Relaxed crystal structures

Cs2ReI6 (Fm-3m), relaxed in PBE:
{"group": "Fm-3m", "cell": {"a": 11.82}, "sites": [["Cs", "8c", 0.25, 0.25, 0.25], ["Re", "4a", 0, 0, 0], ["I", "24e", 0.2327, 0, 0]]}

K2WCl6 (Fm-3m), relaxed in PBE:
{"group": "Fm-3m", "cell": {"a": 10.06}, "sites": [["K", "8c", 0.25, 0.25, 0.25], ["W", "4a", 0, 0, 0], ["Cl", "24e", 0.2377, 0, 0]]}

K2FeCl6 (I4/mmm), relaxed in PBE:
{"group": "I4/mmm", "cell": {"a": 7.11, "c": 9.462}, "sites": [["K", "4d", 0, 0.5, 0.25], ["Fe", "2a", 0, 0, 0], ["Cl", "4e", 0, 0, 0.2362], ["Cl", "8h", 0.2267, 0.2267, 0]]}
